Relaxed structures from a DFT study of gaseous Ir(NMe2); name: (dimethylamido)iridium

They can include metastable forms and fragments. An ion may have rearranged or come apart. Learned potentials proposed many of the starting structures.

The neutral form of Ir(NMe2) (2 C, 6 H, 1 Ir and 1 N atoms, triplet), relaxed in ωB97X-D3(BJ):
10
pbc="F F F"
Ir -1.152 -1.69 1.3
C 0.549 0.632 0.906
N -0.264 -0.407 0.307
C -0.344 -0.332 -1.138
H 0.143 1.624 0.668
H 0.574 0.516 1.989
H 1.578 0.582 0.524
H -0.961 -1.141 -1.525
H 0.658 -0.411 -1.581
H -0.782 0.625 -1.45

The cation of Ir(NMe2) (2 C, 6 H, 1 Ir and 1 N atoms, charge +1, doublet), relaxed in ωB97X-D3(BJ):
10
pbc="F F F"
Ir 1.432 -1.421 1.18
C 0.7 1.038 -0.02
N 0.349 -0.346 0.288
C -0.96 -0.78 -0.194
H 1.687 1.274 0.375
H 0.69 1.167 -1.105
H -0.05 1.696 0.428
H -1.726 -0.14 0.252
H -1.137 -1.82 0.078
H -0.985 -0.668 -1.281

The anion of Ir(NMe2) (2 C, 6 H, 1 Ir and 1 N atoms, charge -1, doublet), relaxed in ωB97X-D3(BJ):
10
pbc="F F F"
Ir -1.529 -1.35 1.283
C 0.583 0.566 0.89
N -0.047 -0.586 0.291
C -0.281 -0.361 -1.115
H -0.009 1.498 0.784
H 0.732 0.39 1.959
H 1.569 0.754 0.426
H -0.779 -1.231 -1.55
H 0.676 -0.204 -1.648
H -0.915 0.525 -1.321
